Relaxed structures: Co(0001) on Ga2O3(0001) (corundum structure)

The metal film is strained to fit the substrate, and the learned potential PET-MAD placed it. DFT then relaxed the substrate's upper half and the film's two nearest planes, with the rest of the film rigid.

The substrate's slab alone (24 Ga and 36 O atoms), relaxed in r2SCAN+rVV10:
60
Lattice="-7.4617 -4.308 0 0 -8.6161 0 0 0 26.3947" pbc="T T F"
Ga -4.977 -5.747 5.5
Ga -0.002 -5.747 5.5
Ga -2.49 -1.439 5.5
O -5.697 -10.117 5.609
O -3.319 -8.493 5.609
O -5.914 -7.246 5.609
O -0.939 -7.245 5.609
O -3.21 -5.809 5.609
O -5.806 -4.185 5.609
O -0.831 -4.185 5.609
O -3.426 -2.937 5.609
O -0.723 -1.5 5.609
Ga -4.976 -8.618 6.499
Ga -2.489 -4.31 6.499
Ga -0.002 -0.002 6.499
Ga -2.489 -7.182 6.855
Ga -4.976 -2.874 6.855
Ga -0.002 -2.874 6.855
O -6.692 -11.594 7.846
O -4.208 -9.951 7.846
O -6.514 -8.615 7.846
O -1.54 -8.615 7.846
O -4.205 -7.286 7.846
O -6.695 -5.643 7.846
O -1.72 -5.643 7.846
O -4.027 -4.307 7.846
O -1.717 -2.978 7.846
Ga -4.974 -5.744 8.686
Ga 0 -5.744 8.686
Ga -2.487 -1.436 8.686
Ga -4.974 -8.616 9.24
Ga -2.487 -4.308 9.24
Ga 0 0 9.24
O -5.922 -10.051 10.102
O -3.259 -8.719 10.102
O -5.744 -7.079 10.103
O -0.769 -7.079 10.103
O -3.435 -5.743 10.102
O -5.746 -4.411 10.102
O -0.771 -4.411 10.102
O -3.256 -2.771 10.103
O -0.947 -1.435 10.102
Ga -2.487 -7.181 11.093
Ga -4.975 -2.873 11.093
Ga 0 -2.873 11.093
Ga -4.975 -5.745 11.454
Ga 0 -5.745 11.454
Ga -2.488 -1.437 11.454
O -6.524 -11.426 12.338
O -4.146 -10.179 12.338
O -6.742 -8.553 12.338
O -1.767 -8.553 12.338
O -4.037 -7.118 12.338
O -6.633 -5.871 12.338
O -1.659 -5.871 12.338
O -4.255 -4.245 12.338
O -1.549 -2.81 12.338
Ga -4.975 -8.617 12.436
Ga -2.488 -4.309 12.436
Ga 0 -0.001 12.436

The strained film alone (52 Co atoms), relaxed in r2SCAN+rVV10:
52
Lattice="-7.4617 -4.308 0 0 -8.6161 0 0 0 26.3947" pbc="T T F"
Co -6.732 -11.06 14.635
Co -2.714 -10.066 14.635
Co -5.01 -9.403 14.635
Co -7.306 -8.74 14.635
Co -0.992 -8.409 14.635
Co -3.288 -7.746 14.635
Co -5.584 -7.083 14.635
Co -1.566 -6.089 14.635
Co -3.862 -5.426 14.635
Co -6.158 -4.763 14.635
Co -2.14 -3.769 14.635
Co -4.436 -3.106 14.635
Co -0.418 -2.112 14.635
Co -7.116 -12.387 16.598
Co -5.394 -10.73 16.598
Co -3.672 -9.073 16.598
Co -5.968 -8.411 16.598
Co -1.95 -7.416 16.598
Co -4.246 -6.754 16.598
Co -6.542 -6.091 16.598
Co -0.228 -5.759 16.598
Co -2.524 -5.097 16.598
Co -4.82 -4.434 16.598
Co -0.802 -3.44 16.598
Co -3.098 -2.777 16.598
Co -1.376 -1.12 16.598
Co -6.735 -11.061 18.681
Co -2.717 -10.067 18.681
Co -5.013 -9.405 18.681
Co -7.309 -8.742 18.681
Co -0.995 -8.41 18.681
Co -3.291 -7.748 18.681
Co -5.587 -7.085 18.681
Co -1.569 -6.091 18.681
Co -3.865 -5.428 18.681
Co -6.161 -4.765 18.681
Co -2.143 -3.771 18.681
Co -4.439 -3.108 18.681
Co -0.421 -2.114 18.681
Co -7.118 -12.387 20.685
Co -5.396 -10.73 20.685
Co -3.674 -9.073 20.685
Co -5.97 -8.41 20.685
Co -1.952 -7.416 20.685
Co -4.248 -6.753 20.685
Co -6.544 -6.091 20.685
Co -0.23 -5.759 20.685
Co -2.526 -5.096 20.685
Co -4.822 -4.434 20.685
Co -0.804 -3.44 20.685
Co -3.1 -2.777 20.685
Co -1.378 -1.12 20.685
